Relaxed structures from a DFT study of Cl substituting for Ti at the (011) twin boundary in C54 TiSi2

They can include metastable forms and reference structures, such as a clean host or a free molecule. Learned potentials proposed many of the starting structures, and made any amorphous part.

A periodic cell (ClSi128Ti63), relaxed in r2SCAN with the first 40 atoms held:
192
Lattice="9.5577 5.9227 0 -9.5577 5.9227 0 0 0 23.9105" pbc="T T T"
Ti -0.637 1.711 0
Ti -4.143 4.672 0
Ti 0.637 4.673 0
Ti 5.416 4.672 0
Ti -5.416 7.634 0
Ti -0.637 7.634 0
Ti 4.142 7.634 0
Ti 0.637 10.595 0
Si -3 2.649 1.154
Si 1.779 2.649 1.154
Si -6.558 5.611 1.154
Si -1.779 5.611 1.154
Si 3 5.611 1.154
Si 7.779 5.611 1.154
Si -3 8.572 1.154
Si 1.779 8.572 1.154
Si 0.604 0.649 1.992
Si -5.383 3.61 1.992
Si -0.604 3.61 1.992
Si 4.175 3.611 1.992
Si -4.175 6.572 1.992
Si 0.604 6.572 1.992
Si 5.383 6.572 1.992
Si -0.604 9.533 1.992
Si 0.604 0.649 21.918
Si -5.383 3.61 21.918
Si -0.604 3.61 21.918
Si 4.175 3.611 21.918
Si -4.175 6.572 21.918
Si 0.604 6.572 21.918
Si 5.383 6.572 21.918
Si -0.604 9.533 21.918
Si -3 2.649 22.756
Si 1.779 2.649 22.756
Si -6.558 5.611 22.756
Si -1.779 5.611 22.756
Si 3 5.611 22.756
Si 7.779 5.611 22.756
Si -3 8.572 22.756
Si 1.779 8.572 22.756
Ti -1.779 1.573 3.023
Ti -3.002 4.533 3.022
Ti 1.777 4.533 3.025
Ti 6.556 4.535 3.025
Ti -6.556 7.496 3.022
Ti -1.778 7.497 3.023
Ti 3 7.497 3.025
Ti 1.777 10.457 3.023
Si 0.591 2.501 3.97
Si -5.367 5.466 3.97
Si -0.594 5.467 3.971
Si 4.189 5.467 3.973
Si -4.19 8.429 3.973
Si 0.587 8.429 3.974
Si 5.369 8.427 3.975
Si -0.592 11.386 3.969
Si -1.789 3.51 5.008
Si 2.993 3.514 5.014
Si -7.772 6.474 5.008
Si -2.994 6.479 5.013
Si 1.786 6.481 5.014
Si 6.568 6.475 5.016
Si -1.788 9.441 5.017
Si 2.995 9.443 5.012
Ti -0.598 1.473 5.965
Ti -4.182 4.44 5.97
Ti 0.601 4.433 5.953
Ti 5.375 4.436 5.97
Ti -5.377 7.395 5.966
Ti -0.6 7.399 5.975
Ti 4.18 7.401 5.973
Ti 0.595 10.363 5.966
Si -2.99 2.401 6.923
Si 1.784 2.39 6.912
Si -6.575 5.36 6.917
Si -1.788 5.351 6.907
Si 2.991 5.357 6.908
Si 7.769 5.352 6.924
Si -2.994 8.32 6.918
Si 1.792 8.335 6.919
Si -0.585 3.395 7.947
Si 0.587 0.442 7.96
Si -5.37 3.423 7.966
Si 4.182 3.409 7.954
Si -4.201 6.372 7.975
Si 0.618 6.401 7.959
Si 5.379 6.362 7.962
Si -0.583 9.327 7.973
Ti -1.783 1.376 8.918
Ti -2.992 4.346 8.929
Ti 1.776 4.33 8.891
Ti 6.573 4.332 8.933
Ti -6.576 7.309 8.913
Ti -1.804 7.28 8.884
Ti 3.01 7.311 8.906
Ti 1.772 10.258 8.911
Si -0.572 5.167 9.745
Si -5.413 5.255 9.945
Si 4.179 5.27 9.945
Si 5.387 8.207 9.933
Si -4.201 8.271 9.942
Si -0.615 11.17 9.938
Si 0.597 2.3 9.96
Si 0.537 8.208 9.989
Si -3.187 6.237 10.738
Si -1.791 3.242 10.81
Si 2.983 3.285 10.787
Si -7.784 6.221 10.788
Si 1.82 6.21 10.753
Si 6.576 6.206 10.792
Si -1.677 9.119 10.801
Si 2.968 9.17 10.795
Ti -0.63 1.21 11.947
Ti -4.154 4.165 11.938
Ti 5.414 4.189 11.94
Ti -5.427 7.2 11.947
Ti 4.167 7.164 11.939
Ti 0.56 4.222 11.97
Ti 0.627 10.158 11.956
Cl -0.794 6.287 12.431
Si -1.856 3.174 13.099
Si 2.974 3.281 13.099
Si 2.045 6.072 13.074
Si -7.774 6.231 13.1
Si 6.58 6.207 13.099
Si -1.664 9.229 13.118
Si 2.953 9.162 13.094
Si -3.328 6.174 13.217
Si 0.591 2.281 13.94
Si -4.174 8.297 13.931
Si -5.45 5.214 13.971
Si 4.225 5.253 13.972
Si 5.37 8.197 13.961
Si 0.586 8.307 14.035
Si -0.587 11.21 13.978
Si -0.613 4.936 14.313
Ti -1.802 1.357 15.001
Ti -3.002 4.317 15.004
Ti 1.767 4.322 15.003
Ti 6.574 4.349 14.987
Ti -6.568 7.312 14.989
Ti -1.762 7.26 14.953
Ti 2.978 7.312 14.969
Ti 1.792 10.298 15.012
Si -5.381 3.414 15.944
Si 4.189 3.406 15.948
Si -4.192 6.368 15.943
Si 0.603 6.429 15.887
Si 5.363 6.37 15.95
Si 0.589 0.45 15.971
Si -0.591 9.351 15.955
Si -0.59 3.279 16.068
Si -3.004 2.387 17.003
Si 1.799 2.391 17
Si -1.787 5.349 17.01
Si -6.568 5.362 17.013
Si 2.989 5.354 16.991
Si 7.761 5.358 16.997
Si -2.979 8.31 16.975
Si 1.788 8.338 16.988
Ti -4.181 4.441 17.937
Ti 0.603 4.443 17.949
Ti 5.375 4.433 17.929
Ti -5.366 7.4 17.939
Ti -0.596 7.398 17.927
Ti 4.173 7.4 17.941
Ti -0.599 1.459 17.967
Ti 0.596 10.371 17.953
Si -1.79 3.509 18.904
Si 2.994 3.519 18.897
Si -7.767 6.479 18.91
Si -2.992 6.486 18.892
Si 1.785 6.491 18.885
Si 6.557 6.467 18.905
Si -1.789 9.437 18.894
Si 2.994 9.447 18.9
Si 0.595 2.506 19.942
Si -5.364 5.469 19.938
Si -0.588 5.469 19.937
Si 4.192 5.465 19.934
Si -4.188 8.43 19.936
Si 0.585 8.43 19.937
Si 5.366 8.43 19.937
Si -0.592 11.382 19.949
Ti -1.778 1.573 20.887
Ti -3.001 4.534 20.887
Ti 1.78 4.536 20.884
Ti 6.557 4.532 20.889
Ti -6.553 7.499 20.887
Ti -1.777 7.496 20.886
Ti 3 7.496 20.881
Ti 1.778 10.457 20.89

A periodic cell (ClSi128Ti63), relaxed in r2SCAN with the first 40 atoms held:
192
Lattice="9.5577 5.9227 0 -9.5577 5.9227 0 0 0 23.9105" pbc="T T T"
Ti -0.637 1.711 0
Ti -4.143 4.672 0
Ti 0.637 4.673 0
Ti 5.416 4.672 0
Ti -5.416 7.634 0
Ti -0.637 7.634 0
Ti 4.142 7.634 0
Ti 0.637 10.595 0
Si -3 2.649 1.154
Si 1.779 2.649 1.154
Si -6.558 5.611 1.154
Si -1.779 5.611 1.154
Si 3 5.611 1.154
Si 7.779 5.611 1.154
Si -3 8.572 1.154
Si 1.779 8.572 1.154
Si 0.604 0.649 1.992
Si -5.383 3.61 1.992
Si -0.604 3.61 1.992
Si 4.175 3.611 1.992
Si -4.175 6.572 1.992
Si 0.604 6.572 1.992
Si 5.383 6.572 1.992
Si -0.604 9.533 1.992
Si 0.604 0.649 21.918
Si -5.383 3.61 21.918
Si -0.604 3.61 21.918
Si 4.175 3.611 21.918
Si -4.175 6.572 21.918
Si 0.604 6.572 21.918
Si 5.383 6.572 21.918
Si -0.604 9.533 21.918
Si -3 2.649 22.756
Si 1.779 2.649 22.756
Si -6.558 5.611 22.756
Si -1.779 5.611 22.756
Si 3 5.611 22.756
Si 7.779 5.611 22.756
Si -3 8.572 22.756
Si 1.779 8.572 22.756
Ti -1.777 1.576 3.02
Ti -3 4.538 3.011
Ti 1.787 4.529 3.025
Ti 6.559 4.527 3.026
Ti -6.557 7.494 3.03
Ti -1.775 7.481 3.012
Ti 3.008 7.491 3.032
Ti 1.768 10.454 3.028
Si 0.594 2.503 3.96
Si 4.194 5.447 3.969
Si -5.371 5.461 3.967
Si -0.571 5.463 3.968
Si -4.19 8.409 3.963
Si 0.603 8.399 3.968
Si 5.355 8.463 3.958
Si -0.578 11.376 3.952
Si -1.772 3.542 4.975
Si 2.994 3.508 5.032
Si -7.777 6.487 5.03
Si -2.992 6.458 5.006
Si 1.805 6.461 5.024
Si 6.512 6.531 4.989
Si -1.798 9.338 4.987
Si 2.989 9.45 5.024
Ti 4.182 7.42 5.944
Ti -0.584 1.522 5.963
Ti -4.197 4.436 5.975
Ti 0.594 4.435 5.991
Ti 5.399 4.409 5.966
Ti -0.58 7.345 5.962
Ti -5.372 7.369 5.962
Ti 0.613 10.325 5.987
Si 7.949 5.288 6.47
Si -2.916 2.442 6.871
Si 1.786 2.381 6.938
Si -6.582 5.349 6.929
Si -1.804 5.341 6.949
Si -2.991 8.168 6.864
Si 1.808 8.268 6.925
Si 3.032 5.369 6.96
Si 4.097 3.304 7.914
Si 0.543 0.43 7.983
Si -0.589 3.413 8.007
Si -5.395 3.456 8.005
Si -4.222 6.376 8.018
Si 0.574 6.361 8.002
Si -0.444 9.178 7.967
Si 5.22 6.907 8.12
Cl 6.516 5.07 8.161
Ti -1.79 7.284 8.948
Ti -1.804 1.401 8.96
Ti -3.011 4.342 8.957
Ti 1.774 4.339 8.952
Ti -6.584 7.286 8.958
Ti 2.981 7.294 8.985
Ti 1.784 10.256 8.951
Si 0.585 2.306 9.993
Si -5.396 5.262 10.001
Si -0.621 5.271 9.996
Si 0.591 8.243 10.033
Si -4.153 8.324 9.967
Si 4.038 5.283 10.134
Si 5.408 8.232 10.118
Si -0.552 11.233 10.065
Si -1.923 9.293 10.702
Si 2.958 3.227 10.834
Si -1.789 3.286 10.849
Si -7.789 6.224 10.844
Si -3.058 6.26 10.818
Si 1.741 6.229 10.853
Si 6.607 6.187 10.915
Si 2.984 9.198 10.853
Ti -0.644 1.27 12.013
Ti -4.158 4.221 12.004
Ti 0.61 4.202 11.993
Ti 5.378 4.217 12.012
Ti -5.426 7.168 11.975
Ti -0.674 7.188 11.976
Ti 4.114 7.183 12.045
Ti 0.626 10.119 11.998
Si 2.982 3.263 13.141
Si -7.81 6.238 13.149
Si -3.015 6.248 13.123
Si -1.804 9.214 13.071
Si -1.792 3.278 13.157
Si 1.739 6.235 13.154
Si 6.525 6.255 13.181
Si 2.984 9.211 13.157
Si 0.591 2.318 13.995
Si -5.398 5.287 13.98
Si -0.63 5.284 13.97
Si 4.149 5.268 14
Si -4.194 8.23 13.972
Si 0.572 8.232 13.981
Si 5.365 8.254 14.007
Si -0.629 11.193 13.978
Ti -1.785 1.396 15.022
Ti 1.763 4.349 15.013
Ti 6.544 4.342 14.994
Ti -3.016 4.358 15.015
Ti -6.573 7.312 15.008
Ti -1.798 7.32 14.997
Ti 2.983 7.316 15.004
Ti 1.755 10.273 15.015
Si 0.577 0.457 15.961
Si -5.387 3.415 15.968
Si -0.604 3.421 15.965
Si 4.176 3.412 15.961
Si -4.203 6.381 15.961
Si 0.571 6.38 15.955
Si 5.359 6.372 15.964
Si -0.609 9.341 15.953
Si -3.005 2.407 17.002
Si 1.776 2.405 17.001
Si -6.579 5.37 16.998
Si -1.798 5.37 16.999
Si 2.981 5.366 17
Si 7.757 5.363 16.998
Si -3.002 8.329 16.996
Si 1.773 8.324 16.998
Ti -4.192 4.449 17.948
Ti 0.588 4.448 17.948
Ti 5.366 4.445 17.948
Ti 0.586 10.368 17.945
Ti -0.608 1.481 17.953
Ti -5.385 7.403 17.955
Ti -0.606 7.404 17.953
Ti 4.172 7.403 17.954
Si -1.793 3.524 18.901
Si 2.986 3.522 18.902
Si -7.779 6.482 18.902
Si -2.999 6.485 18.902
Si 1.78 6.484 18.901
Si 6.557 6.482 18.901
Si -1.795 9.445 18.9
Si 2.984 9.445 18.9
Si 0.587 2.511 19.939
Si -5.374 5.47 19.943
Si -0.596 5.47 19.942
Si 4.184 5.471 19.942
Si -4.192 8.434 19.941
Si 0.586 8.434 19.94
Si 5.365 8.435 19.939
Si -0.596 11.392 19.942
Ti -1.78 1.576 20.887
Ti -3.004 4.535 20.892
Ti 1.774 4.535 20.892
Ti 6.553 4.535 20.892
Ti -6.559 7.5 20.887
Ti -1.78 7.5 20.888
Ti 2.998 7.5 20.888
Ti 1.775 10.457 20.892

A slab (ClSi128Ti63), relaxed in r2SCAN with the first 40 atoms held:
192
Lattice="9.5577 5.9227 0 -9.5577 5.9227 0 0 0 36.36" pbc="T T F"
Si 0.636 0.672 14.702
Si -5.349 3.63 14.705
Si -0.57 3.63 14.705
Si 4.209 3.63 14.705
Si -4.143 6.595 14.702
Si 0.636 6.595 14.702
Si 5.415 6.595 14.702
Si -0.57 9.553 14.705
Si -2.964 2.669 15.547
Si 1.815 2.669 15.547
Si -6.527 5.633 15.548
Si -1.748 5.633 15.548
Si 3.031 5.633 15.548
Si 7.81 5.633 15.548
Si -2.964 8.592 15.547
Si 1.815 8.592 15.547
Ti -0.604 1.732 16.701
Ti -4.108 4.691 16.7
Ti 0.671 4.692 16.7
Ti 5.45 4.691 16.7
Ti -5.383 7.656 16.701
Ti -0.604 7.655 16.701
Ti 4.175 7.655 16.701
Ti 0.671 10.614 16.7
Si -2.963 2.673 17.856
Si 1.816 2.673 17.856
Si -6.526 5.635 17.856
Si -1.747 5.635 17.856
Si 3.032 5.635 17.856
Si 7.811 5.635 17.856
Si -2.963 8.596 17.856
Si 1.816 8.596 17.856
Si 0.637 0.671 18.694
Si -5.348 3.632 18.695
Si -0.569 3.632 18.695
Si 4.21 3.632 18.695
Si -4.142 6.594 18.694
Si 0.637 6.594 18.694
Si 5.416 6.594 18.694
Si -0.569 9.555 18.695
Si -0.213 3.078 6.498
Si 4.565 3.077 6.499
Si -0.213 9 6.498
Si 4.565 9.001 6.499
Si -5.43 5.34 6.906
Si -0.651 5.34 6.906
Si 4.128 5.34 6.906
Si -0.651 11.263 6.906
Ti -2.95 4.286 7.746
Ti 1.828 4.286 7.747
Ti 6.607 4.286 7.747
Ti 1.828 10.209 7.747
Ti -1.768 1.413 7.801
Ti -6.547 7.336 7.801
Ti -1.768 7.336 7.801
Ti 3.011 7.336 7.801
Si -8.89 6.335 8.734
Si -4.111 6.335 8.734
Si 0.668 6.335 8.734
Si 5.447 6.335 8.734
Si -5.333 3.397 8.818
Si -0.554 3.397 8.818
Si 4.225 3.397 8.818
Si -0.554 9.319 8.818
Si -2.967 2.441 9.727
Si 1.812 2.441 9.727
Si -6.502 5.354 9.725
Si -1.723 5.354 9.725
Si 3.056 5.354 9.726
Si 7.835 5.354 9.726
Si -2.967 8.363 9.727
Si 1.812 8.363 9.727
Ti -0.564 1.477 10.703
Ti -4.131 4.471 10.728
Ti 0.648 4.471 10.728
Ti 5.426 4.471 10.728
Ti -5.343 7.4 10.703
Ti -0.564 7.4 10.703
Ti 4.215 7.4 10.703
Ti 0.648 10.394 10.728
Si -1.753 3.527 11.686
Si 3.026 3.527 11.686
Si -7.726 6.507 11.668
Si -2.947 6.507 11.668
Si 1.831 6.507 11.668
Si 6.61 6.507 11.668
Si -1.753 9.45 11.686
Si 3.026 9.45 11.686
Si 0.622 2.517 12.718
Si -5.333 5.481 12.723
Si -0.554 5.48 12.723
Si 4.224 5.48 12.723
Si -4.157 8.44 12.719
Si 0.621 8.44 12.718
Si 5.4 8.441 12.719
Si -0.554 11.403 12.723
Ti -1.749 1.593 13.671
Ti -2.965 4.554 13.671
Ti 1.814 4.553 13.672
Ti 6.593 4.554 13.672
Ti -6.528 7.516 13.67
Ti -1.749 7.516 13.67
Ti 3.03 7.516 13.671
Ti 1.814 10.477 13.672
Ti -1.743 1.594 19.728
Ti -2.967 4.555 19.726
Ti 1.812 4.555 19.725
Ti 6.594 4.557 19.732
Ti -6.524 7.519 19.729
Ti -1.744 7.518 19.73
Ti 3.033 7.517 19.728
Ti 1.813 10.479 19.728
Si 0.624 2.528 20.68
Si -5.335 5.492 20.683
Si -0.554 5.486 20.68
Si 4.221 5.488 20.679
Si 5.402 8.45 20.678
Si -4.156 8.451 20.681
Si 0.621 8.452 20.685
Si -0.55 11.409 20.684
Si -1.753 3.538 21.719
Si 3.017 3.539 21.726
Si -7.737 6.502 21.724
Si -2.958 6.495 21.721
Si 1.817 6.495 21.72
Si 6.604 6.502 21.723
Si -1.755 9.466 21.732
Si 3.025 9.46 21.719
Ti -0.561 1.502 22.678
Ti -4.146 4.455 22.672
Ti 0.627 4.46 22.684
Ti 5.405 4.464 22.676
Ti -5.344 7.42 22.677
Ti -0.569 7.42 22.683
Ti 4.217 7.421 22.676
Ti 0.628 10.385 22.701
Si -2.944 2.425 23.633
Si 1.821 2.419 23.641
Si -6.531 5.388 23.626
Si -1.756 5.37 23.634
Si 3.017 5.385 23.634
Si 7.803 5.39 23.642
Si -2.971 8.346 23.627
Si 1.825 8.339 23.623
Si 0.611 0.464 24.697
Si -5.329 3.434 24.684
Si -0.551 3.438 24.697
Si 4.215 3.433 24.673
Si -4.154 6.365 24.657
Si 0.615 6.408 24.696
Si 5.422 6.398 24.665
Si -0.573 9.369 24.706
Ti -1.741 1.41 25.639
Ti 6.604 4.353 25.642
Ti -1.768 7.31 25.588
Ti 3.046 7.322 25.607
Ti 1.835 10.25 25.588
Ti -2.94 4.338 25.655
Ti 1.819 4.375 25.655
Ti -6.538 7.327 25.651
Si -5.377 5.299 26.617
Si -0.585 5.308 26.648
Si 4.234 5.29 26.596
Si -4.118 8.23 26.637
Si 0.617 8.265 26.624
Si 0.666 2.289 26.651
Si 5.432 8.22 26.653
Si -0.496 11.204 26.713
Si -7.811 6.118 27.543
Si -2.965 6.237 27.524
Si 6.653 6.243 27.547
Si 1.803 6.343 27.509
Si 3.035 3.285 27.576
Si -1.749 9.19 27.555
Si 3.106 9.197 27.563
Si -1.722 3.284 27.653
Ti -4.205 4.278 28.555
Ti 0.676 4.331 28.604
Ti 5.413 4.252 28.579
Ti -5.424 7.147 28.584
Ti -0.538 1.245 28.661
Ti 4.212 7.098 28.653
Ti -0.568 7.23 28.71
Si -3.06 8.097 29.384
Si -3.058 2.338 29.496
Si 1.803 2.302 29.538
Si 3.117 4.319 29.768
Si -2.501 5.826 29.802
Si 1.928 6.347 29.82
Si -7.493 5.957 29.858
Si 6.864 6.011 29.879
Cl 0.07 8.653 30.416

A slab (ClSi128Ti63), relaxed in r2SCAN with the first 40 atoms held:
192
Lattice="9.5577 5.9227 0 -9.5577 5.9227 0 0 0 36.36" pbc="T T F"
Si 0.636 0.672 14.702
Si -5.349 3.63 14.705
Si -0.57 3.63 14.705
Si 4.209 3.63 14.705
Si -4.143 6.595 14.702
Si 0.636 6.595 14.702
Si 5.415 6.595 14.702
Si -0.57 9.553 14.705
Si -2.964 2.669 15.547
Si 1.815 2.669 15.547
Si -6.527 5.633 15.548
Si -1.748 5.633 15.548
Si 3.031 5.633 15.548
Si 7.81 5.633 15.548
Si -2.964 8.592 15.547
Si 1.815 8.592 15.547
Ti -0.604 1.732 16.701
Ti -4.108 4.691 16.7
Ti 0.671 4.692 16.7
Ti 5.45 4.691 16.7
Ti -5.383 7.656 16.701
Ti -0.604 7.655 16.701
Ti 4.175 7.655 16.701
Ti 0.671 10.614 16.7
Si -2.963 2.673 17.856
Si 1.816 2.673 17.856
Si -6.526 5.635 17.856
Si -1.747 5.635 17.856
Si 3.032 5.635 17.856
Si 7.811 5.635 17.856
Si -2.963 8.596 17.856
Si 1.816 8.596 17.856
Si 0.637 0.671 18.694
Si -5.348 3.632 18.695
Si -0.569 3.632 18.695
Si 4.21 3.632 18.695
Si -4.142 6.594 18.694
Si 0.637 6.594 18.694
Si 5.416 6.594 18.694
Si -0.569 9.555 18.695
Cl 2.286 8.643 5.863
Si -0.745 9.128 6.449
Si -0.17 3.089 6.509
Si 4.518 3.057 6.51
Si -0.648 11.346 6.822
Si -5.16 5.316 6.861
Si 4.192 5.338 6.903
Si -0.57 5.353 6.893
Si 5.461 7.967 6.993
Ti -2.888 4.32 7.684
Ti 1.872 4.303 7.737
Ti 6.594 4.293 7.743
Ti 3.056 7.376 7.736
Ti 1.819 10.229 7.695
Ti -1.769 1.443 7.792
Ti -6.534 7.247 7.796
Ti -1.752 7.304 7.828
Si -5.3 3.512 8.648
Si 0.653 0.406 8.743
Si 0.695 6.34 8.746
Si 5.463 6.319 8.744
Si -4.126 6.356 8.746
Si -0.528 3.43 8.814
Si 4.216 3.365 8.824
Si -0.557 9.324 8.794
Si 1.819 2.435 9.708
Si -1.73 5.359 9.738
Si 3.06 5.358 9.739
Si 7.812 5.367 9.726
Si -2.979 8.351 9.735
Si 1.829 8.372 9.696
Si -2.955 2.475 9.754
Si -6.543 5.35 9.751
Ti -0.563 1.484 10.708
Ti -4.151 4.469 10.728
Ti 0.654 4.468 10.738
Ti 5.423 4.462 10.741
Ti -5.348 7.394 10.72
Ti -0.56 7.408 10.69
Ti 4.222 7.417 10.712
Ti 0.638 10.386 10.72
Si -1.749 3.535 11.69
Si 3.024 3.521 11.683
Si -7.733 6.497 11.672
Si -2.95 6.502 11.675
Si 1.837 6.513 11.659
Si 6.613 6.49 11.681
Si -1.753 9.451 11.685
Si 3.021 9.453 11.678
Si 0.622 2.516 12.72
Si -5.339 5.479 12.726
Si -0.555 5.486 12.721
Si 4.222 5.479 12.728
Si -4.157 8.434 12.729
Si 0.62 8.441 12.714
Si 5.404 8.448 12.714
Si -0.556 11.402 12.722
Ti -1.746 1.594 13.671
Ti -2.967 4.553 13.674
Ti 1.813 4.554 13.668
Ti 6.591 4.552 13.674
Ti -6.529 7.515 13.671
Ti -1.747 7.519 13.67
Ti 3.031 7.517 13.665
Ti 1.811 10.474 13.672
Ti -1.744 1.593 19.729
Ti -2.967 4.557 19.728
Ti 1.812 4.555 19.724
Ti 6.594 4.557 19.73
Ti -6.524 7.52 19.728
Ti -1.743 7.518 19.729
Ti 3.033 7.517 19.728
Ti 1.813 10.477 19.726
Si 0.623 2.53 20.683
Si -5.335 5.493 20.681
Si -0.556 5.485 20.68
Si 4.223 5.488 20.68
Si 5.401 8.449 20.68
Si -4.156 8.454 20.68
Si 0.622 8.451 20.686
Si -0.552 11.406 20.683
Si -1.758 3.539 21.724
Si 3.017 3.541 21.724
Si -7.74 6.5 21.718
Si -2.956 6.502 21.723
Si 1.819 6.49 21.718
Si 6.599 6.497 21.723
Si -1.756 9.468 21.735
Si 3.024 9.458 21.718
Ti -0.566 1.502 22.675
Ti -4.148 4.459 22.674
Ti 0.623 4.456 22.681
Ti 5.403 4.462 22.682
Ti -5.34 7.429 22.674
Ti -0.567 7.418 22.682
Ti 4.215 7.418 22.677
Ti 0.626 10.387 22.7
Si -2.953 2.419 23.639
Si 1.82 2.415 23.632
Si -6.529 5.402 23.619
Si -1.758 5.375 23.641
Si 3.014 5.38 23.639
Si 7.796 5.389 23.649
Si -2.962 8.346 23.638
Si 1.821 8.335 23.617
Si 0.609 0.47 24.685
Si -5.334 3.439 24.672
Si -0.561 3.423 24.689
Si 4.218 3.436 24.69
Si -4.147 6.383 24.658
Si 0.627 6.381 24.678
Si 5.408 6.388 24.674
Si -0.571 9.384 24.715
Ti -1.747 1.394 25.648
Ti -6.544 7.334 25.639
Ti -1.746 7.324 25.618
Ti 3.029 7.335 25.618
Ti 1.833 10.262 25.561
Ti -2.959 4.339 25.653
Ti 1.818 4.332 25.653
Ti 6.603 4.355 25.669
Si -5.38 5.33 26.604
Si -0.57 5.301 26.641
Si 4.192 5.311 26.642
Si -4.116 8.228 26.636
Si 0.648 8.221 26.613
Si 5.433 8.218 26.64
Si 0.664 2.274 26.661
Si -0.491 11.184 26.716
Si -7.804 6.153 27.547
Si -2.951 6.254 27.524
Si 1.839 6.256 27.524
Si 3.087 9.248 27.542
Si -1.726 3.28 27.635
Si 3.043 3.268 27.631
Si 6.612 6.253 27.558
Si -1.741 9.198 27.615
Ti -4.194 4.308 28.532
Ti -0.594 1.223 28.64
Ti 0.647 4.268 28.573
Ti 5.385 4.26 28.558
Ti -5.367 7.127 28.591
Ti -0.593 7.129 28.617
Ti 4.159 7.193 28.62
Si 1.525 8.447 29.169
Si 1.748 2.225 29.461
Si -3.095 2.341 29.453
Si -3.03 8.218 29.477
Si -7.42 5.885 29.848
Si -2.63 5.941 29.848
Si 6.755 6.027 29.9
Si 1.938 6.188 29.858
